Relaxed crystal structures

Ag2GeTe2S (Cmc21), relaxed in r2SCAN:
{"group": "Cmc2_1", "cell": {"a": 13.21, "b": 7.403, "c": 6.87}, "sites": [["Ag", "8b", 0.1397, 0.1694, 0], ["Ge", "4a", 0, 0.3555, 0.4963], ["Te", "8b", 0.1622, 0.1923, 0.3986], ["S", "4a", 0, 0.362, 0.8508]]}

AgCuHgGeTe4 (I-4), relaxed in r2SCAN:
{"group": "I-4", "cell": {"a": 6.32, "c": 12.164}, "sites": [["Ag", "2a", 0, 0, 0], ["Cu", "2b", 0, 0, 0.5], ["Hg", "2c", 0, 0.5, 0.25], ["Ge", "2d", 0, 0.5, 0.75], ["Te", "8g", 0.2206, 0.2523, 0.6179]]}

Ag2HgGeSeS3 (Cm), relaxed in r2SCAN:
{"group": "Cm", "cell": {"a": 8.127, "b": 7.976, "c": 7.131, "beta": 124.26}, "sites": [["Ag", "4b", 0, 0.2243, 0], ["Hg", "2a", 0.4673, 0, 0.4879], ["Ge", "2a", 0.9718, 0, 0.4812], ["Se", "2a", 0.325, 0, 0.7407], ["S", "2a", 0.8565, 0, 0.7008], ["S", "4b", 0.3694, 0.2761, 0.251]]}

Ag2HgGeSeS3 (Pc), relaxed in r2SCAN:
{"group": "Pn", "cell": {"a": 8.125, "b": 6.967, "c": 6.762, "beta": 90.72}, "sites": [["Ag", "2a", 0.26, 0.3242, 0.005], ["Ag", "2a", -0.0281, 0.8309, -0.0309], ["Hg", "2a", 0.7205, 0.3062, -0.0055], ["Ge", "2a", 0.4776, 0.8186, -0.0296], ["S", "2a", 0.2034, 0.3366, 0.369], ["S", "2a", 0.747, 0.3313, 0.3706], ["S", "2a", -0.0229, 0.8826, 0.349], ["Se", "2a", 0.491, 0.8162, 0.3199]]}

Cu2HgGeSeS3 (Cm), relaxed in r2SCAN:
{"group": "Cm", "cell": {"a": 7.891, "b": 7.877, "c": 6.594, "beta": 126.21}, "sites": [["Cu", "4b", 0, 0.2353, 0], ["Hg", "2a", 0.4905, 0, 0.4831], ["Ge", "2a", 0.9817, 0, 0.4811], ["Se", "2a", 0.3553, 0, 0.7651], ["S", "2a", 0.8933, 0, 0.7508], ["S", "4b", 0.3544, 0.2751, 0.2153]]}

Ag2ZnGeTe4 (I-4), relaxed in r2SCAN:
{"group": "I-4", "cell": {"a": 6.361, "c": 12.068}, "sites": [["Ag", "2a", 0, 0, 0], ["Ag", "2c", 0, 0.5, 0.25], ["Zn", "2b", 0, 0, 0.5], ["Ge", "2d", 0, 0.5, 0.75], ["Te", "8g", 0.2299, 0.254, 0.6242]]}

Cu2HgGeSeS3 (Pmn21), relaxed in r2SCAN:
{"group": "Pmn2_1", "cell": {"a": 7.808, "b": 6.591, "c": 6.425}, "sites": [["Cu", "4b", 0.2635, 0.3382, 0], ["Hg", "2a", 0, 0.8376, 0.9976], ["Ge", "2a", 0, 0.1728, 0.4794], ["S", "4b", 0.2287, 0.3441, 0.3535], ["S", "2a", 0, 0.839, 0.3965], ["Se", "2a", 0, 0.2118, 0.8485]]}
